Relaxed surfaces of Rb6MgTl6Sn6 (R-3)

Miller indices refer to the conventional cell with roughly a = 16.0 Å, c = 9.9 Å. A slab's termination, or an adsorbate's site, needn't be the most stable one. Unless it was free, the lattice is the bulk crystal's, which may come from another functional.

A (10-11) slab (2 Mg, 12 Rb, 12 Sn and 12 Tl atoms), relaxed in r2SCAN:
38
Lattice="9.8101 0 0 -3.2472 9.2571 0 0 0 31.8548" pbc="T T F"
Rb -1.324 5.55 8.269
Tl -2.568 8.936 8.697
Rb 5.504 2.418 9.329
Tl 4.096 8.769 9.942
Sn -0.599 2.291 10.074
Rb 2.171 5.579 10.522
Sn 2.306 1.534 10.799
Tl 6.105 6.287 10.794
Sn -0.781 7.695 11.279
Mg -3.237 9.248 11.877
Sn 7.383 1.563 12.546
Tl 0.445 2.983 13.044
Sn 4.268 7.754 13.037
Rb 4.445 3.8 13.207
Sn 7.216 6.961 13.709
Tl 2.537 0.394 13.832
Rb 1.197 6.275 14.534
Tl 9.209 0.403 15.013
Rb 7.641 3.941 15.828
Rb 5.485 0.736 16.026
Tl 3.917 4.274 16.842
Rb -1.128 7.659 17.321
Tl 0.779 4.283 18.023
Sn 2.663 6.973 18.146
Rb 8.681 0.877 18.648
Tl 2.871 1.694 18.81
Sn 5.611 6.18 18.817
Sn 5.743 3.114 19.309
Mg 3.305 4.686 19.978
Sn 0.85 6.239 20.576
Sn 1.01 3.143 21.056
Tl 3.774 7.647 21.061
Rb -2.102 8.355 21.333
Sn 3.915 2.386 21.78
Tl 5.783 5.165 21.913
Rb 7.622 2.258 22.526
Tl 2.637 4.998 23.158
Rb 1.393 8.384 23.586

A (11-20) slab (2 Mg, 12 Rb, 12 Sn and 12 Tl atoms), relaxed in r2SCAN:
38
Lattice="9.8785 0 0 -3.2928 9.241 0 0 0 31.7758" pbc="T T F"
Rb 7.898 3.62 8.22
Sn 9.249 0.346 8.973
Rb 0.898 6.62 9.365
Tl 2.457 0.433 9.85
Sn 7.113 6.92 10.039
Rb 4.311 3.712 10.436
Tl 4.06 7.644 10.702
Sn 0.454 2.736 10.826
Tl 7.258 1.704 11.271
Mg 6.573 9.223 11.872
Tl -0.726 7.475 12.555
Sn 6.123 6.46 12.96
Tl 2.517 1.541 13.085
Rb 2.225 5.364 13.314
Sn -0.573 2.269 13.737
Tl 4.084 8.835 13.868
Rb 5.509 3.142 14.524
Sn -2.701 8.81 14.76
Rb -1.077 5.324 15.801
Rb 1.077 8.537 15.975
Sn 2.701 5.052 17.016
Rb 7.662 1.478 17.252
Tl 5.794 5.026 17.908
Sn 3.865 2.351 18.039
Rb -2.225 8.497 18.462
Tl 0.776 3.079 18.691
Sn 3.756 7.402 18.816
Tl 0.726 6.387 19.221
Mg 3.306 4.639 19.904
Tl 5.914 2.916 20.505
Sn 2.839 1.884 20.95
Tl 5.818 6.217 21.074
Rb 8.86 0.908 21.34
Sn 2.765 6.942 21.737
Tl 0.835 4.188 21.926
Rb -0.898 7.242 22.411
Sn 3.922 4.275 22.803
Rb 5.273 1 23.556

A (2-1-13) slab (4 Mg, 24 Rb, 24 Sn and 24 Tl atoms), relaxed in r2SCAN with the first 40 atoms held:
76
Lattice="9.8101 0 0 3.2472 24.4555 0 0 0 30.6811" pbc="T T F"
Sn 8.95 6.19 12.216
Tl 2.574 14.707 12.392
Sn 7.423 16.495 12.375
Rb 7.627 0.374 13.306
Tl 9.248 13.943 13.382
Rb 11.921 20.674 13.375
Sn 7.154 4.058 13.624
Tl 10.358 17.125 13.596
Sn 4.223 5.13 13.726
Rb 1.195 2.959 13.836
Mg 6.563 6.972 13.818
Rb 2.121 10.985 13.8
Sn 8.903 8.813 13.91
Sn 5.972 9.885 14.012
Tl 6.015 21.274 14.04
Tl 3.878 0 14.254
Rb 5.499 13.569 14.33
Rb 4.452 17.725 14.26
Tl 3.989 23.692 15.244
Sn 8.95 21.904 15.261
Tl 9.137 5.965 15.437
Sn 4.176 7.753 15.42
Tl 6 5.201 16.427
Rb 8.674 11.932 16.421
Rb 7.627 16.088 16.351
Tl 7.111 8.383 16.641
Sn 7.154 19.772 16.669
Rb 8.684 2.243 16.846
Sn 4.223 20.844 16.771
Rb 11.005 18.672 16.881
Mg 6.563 22.685 16.863
Sn 5.656 0.071 16.955
Sn 2.725 1.143 17.058
Tl 2.768 12.532 17.085
Rb 1.205 8.983 17.306
Tl 3.878 15.714 17.299
Rb 2.252 4.827 17.375
Sn 5.703 13.162 18.306
Tl 10.552 14.95 18.289
Sn 4.176 23.466 18.466
Tl 9.481 14.153 7.813
Tl 10.379 17.566 8.038
Tl 7.312 16.34 8.933
Sn 2.487 15.16 9.202
Rb 4.534 12.191 9.885
Rb 5.323 18.944 9.886
Rb 10.262 9.403 10.231
Rb 2.315 5.568 10.399
Sn 10.592 12.907 10.6
Sn 7.629 13.761 10.719
Mg 9.812 15.738 10.723
Tl 6.073 5.622 10.932
Sn 9.111 18.597 10.928
Sn 12.015 17.674 10.957
Tl 6.992 8.815 11.188
Rb 4.815 2.25 11.27
Rb 8.134 22.023 11.343
Tl 3.965 8.069 12.256
Tl 9.161 21.588 18.425
Rb 4.992 7.634 19.338
Rb 5.064 2.952 19.411
Tl 6.134 20.842 19.493
Sn 10.921 11.983 19.724
Tl 7.053 24.034 19.749
Sn 4.015 11.06 19.753
Mg 3.314 13.919 19.958
Sn 5.497 15.895 19.962
Sn 2.534 16.75 20.081
Rb 10.81 24.089 20.282
Rb 2.864 20.253 20.45
Rb 7.803 10.713 20.795
Rb 8.592 17.466 20.796
Sn 10.639 14.497 21.479
Tl 5.814 13.316 21.748
Tl 2.747 12.091 22.643
Tl 3.645 15.504 22.868
